Relaxed crystal structures

Ba2Ga2O5 (Pbca), relaxed in r2SCAN:
{"group": "Pbca", "cell": {"a": 9.77, "b": 11.069, "c": 10.585}, "sites": [["Ba", "8c", -0.0045, 0.1962, -0.011], ["Ba", "8c", 0.2512, 0.2071, 0.2389], ["Ga", "8c", 0.0583, 0.0429, 0.7094], ["Ga", "8c", 0.2148, 0.5203, 0.9539], ["O", "8c", -0.0046, 0.6985, 0.7643], ["O", "8c", 0.0731, 0.054, 0.3656], ["O", "8c", 0.119, 0.5229, 0.367], ["O", "8c", 0.2205, 0.0477, 0.6144], ["O", "8c", 0.2315, 0.6834, 0.9764]]}

Sr2Al2O5 (Pbca), relaxed in r2SCAN:
{"group": "Pbca", "cell": {"a": 9.51, "b": 10.487, "c": 9.862}, "sites": [["Sr", "8c", 0.0068, 0.2404, 0.0047], ["Sr", "8c", 0.2501, 0.2266, 0.2423], ["Al", "8c", 0.0433, 0.032, 0.7309], ["Al", "8c", 0.2271, 0.5054, 0.9605], ["O", "8c", 0.007, 0.6892, 0.7357], ["O", "8c", 0.0893, 0.0539, 0.3544], ["O", "8c", 0.1154, 0.5491, 0.3758], ["O", "8c", 0.188, 0.0622, 0.6194], ["O", "8c", 0.2387, 0.6712, 0.983]]}

Sr2In2O5 (Pbcm), relaxed in r2SCAN:
{"group": "Pbcm", "cell": {"a": 5.84, "b": 10.491, "c": 9.118}, "sites": [["Sr", "4a", 0, 0, 0], ["Sr", "4d", 0.085, 0.2443, 0.25], ["In", "4c", 0.5631, 0.25, 0], ["In", "4d", 0.4831, 0.5071, 0.25], ["O", "4c", 0.9117, 0.25, 0], ["O", "4d", 0.1312, 0.502, 0.25], ["O", "4d", 0.4327, 0.816, 0.25], ["O", "8e", 0.3565, 0.1046, 0.079]]}

Ba2In2O5 (Pbca), relaxed in r2SCAN:
{"group": "Pbca", "cell": {"a": 10.413, "b": 11.676, "c": 10.82}, "sites": [["Ba", "8c", 0.0056, 0.255, 0.0059], ["Ba", "8c", 0.2476, 0.2296, 0.2472], ["In", "8c", 0.0278, 0.0269, 0.7436], ["In", "8c", 0.2399, 0.503, 0.9735], ["O", "8c", 0.0151, 0.6951, 0.7287], ["O", "8c", 0.0948, 0.0678, 0.364], ["O", "8c", 0.1012, 0.5707, 0.3872], ["O", "8c", 0.1918, 0.0688, 0.6399], ["O", "8c", 0.2473, 0.6773, 0.9886]]}
